Relaxed crystal structures

MgCdSi2As4 (I-4), relaxed in r2SCAN:
{"group": "I-4", "cell": {"a": 5.913, "c": 10.823}, "sites": [["Mg", "2a", 0, 0, 0], ["Cd", "2c", 0, 0.5, 0.25], ["Si", "2b", 0, 0, 0.5], ["Si", "2d", 0, 0.5, 0.75], ["As", "8g", 0.2114, 0.2535, 0.6229]]}

MgCdSi2As4 (I-4), relaxed in HSEsol:
{"group": "I-4", "cell": {"a": 5.869, "c": 10.731}, "sites": [["Mg", "2a", 0, 0, 0], ["Cd", "2c", 0, 0.5, 0.25], ["Si", "2b", 0, 0, 0.5], ["Si", "2d", 0, 0.5, 0.75], ["As", "8g", 0.2119, 0.2528, 0.6232]]}
